Relaxed crystal structures

InMo3O6 (P1), relaxed in r2SCAN:
{"group": "P1", "cell": {"a": 5.049, "b": 5.072, "c": 7.281, "alpha": 106.73, "beta": 90.06, "gamma": 119.81}, "sites": [["In", "1a", 0, 0, 0], ["Mo", "1a", 0.2701, 0.4167, 0.4808], ["Mo", "1a", 0.5503, 0.9798, 0.4725], ["Mo", "1a", 0.8437, 0.6904, 0.4666], ["O", "1a", 0.1906, 0.962, 0.3237], ["O", "1a", 0.2602, 0.7948, 0.6467], ["O", "1a", 0.4889, 0.5735, 0.2633], ["O", "1a", 0.6009, 0.4361, 0.6404], ["O", "1a", 0.8522, 0.2649, 0.3239], ["O", "1a", 0.9455, 0.1342, 0.6391]]}

ScIn2O2 (R-3m), relaxed in r2SCAN:
{"group": "R-3m", "cell": {"a": 3.181, "c": 28.46}, "sites": [["Sc", "3a", 0, 0, 0], ["In", "6c", 0, 0, 0.221], ["O", "6c", 0, 0, 0.371]]}

ScIn2O2 (R-3m), relaxed in r2SCAN:
{"group": "R-3m", "cell": {"a": 3.196, "c": 29.024}, "sites": [["Sc", "3a", 0, 0, 0], ["In", "6c", 0, 0, 0.4461], ["O", "6c", 0, 0, 0.3693]]}

TlScInO2 (R-3m), relaxed in r2SCAN:
{"group": "R-3m", "cell": {"a": 3.225, "c": 59.634}, "sites": [["Sc", "6c", 0, 0, 0.253], ["In", "6c", 0, 0, 0.0258], ["Tl", "6c", 0, 0, 0.4708], ["O", "6c", 0, 0, 0.0621], ["O", "6c", 0, 0, 0.4301]]}

In2TiO2 (C2/m), relaxed in r2SCAN:
{"group": "C2/m", "cell": {"a": 22.654, "b": 3.07, "c": 5.201, "beta": 94.36}, "sites": [["In", "4i", 0.065, 0, 0.0246], ["In", "4i", 0.3964, 0, 0.4628], ["Ti", "4i", 0.2513, 0, 0.7566], ["O", "4i", 0.2076, 0, 0.0731], ["O", "4i", 0.2952, 0, 0.4329]]}

ScInGaO2 (R-3m), relaxed in r2SCAN:
{"group": "R-3m", "cell": {"a": 3.161, "c": 56.167}, "sites": [["Sc", "6c", 0, 0, 0.2468], ["In", "6c", 0, 0, 0.0279], ["Ga", "6c", 0, 0, 0.4747], ["O", "6c", 0, 0, 0.0678], ["O", "6c", 0, 0, 0.4389]]}

LuScIn4O4 (R-3m), relaxed in r2SCAN:
{"group": "R-3m", "cell": {"a": 3.27, "c": 58.697}, "sites": [["Sc", "3a", 0, 0, 0], ["Lu", "3b", 0, 0, 0.5], ["In", "6c", 0, 0, 0.2239], ["In", "6c", 0, 0, 0.278], ["O", "6c", 0, 0, 0.1859], ["O", "6c", 0, 0, 0.316]]}

ScIn2O2 (P-3m1), relaxed in r2SCAN:
{"group": "P-3m1", "cell": {"a": 3.207, "c": 9.766}, "sites": [["Sc", "1a", 0, 0, 0], ["O", "2d", "1/3", "2/3", 0.1068], ["In", "2d", "1/3", "2/3", 0.336]]}

ScIn2O2 (R-3m), relaxed in r2SCAN:
{"group": "R-3m", "cell": {"a": 3.175, "c": 58.453}, "sites": [["Sc", "6c", 0, 0, 0.2766], ["In", "3a", 0, 0, 0], ["In", "3b", 0, 0, 0.5], ["In", "6c", 0, 0, 0.4463], ["O", "6c", 0, 0, 0.0389], ["O", "6c", 0, 0, 0.4083]]}
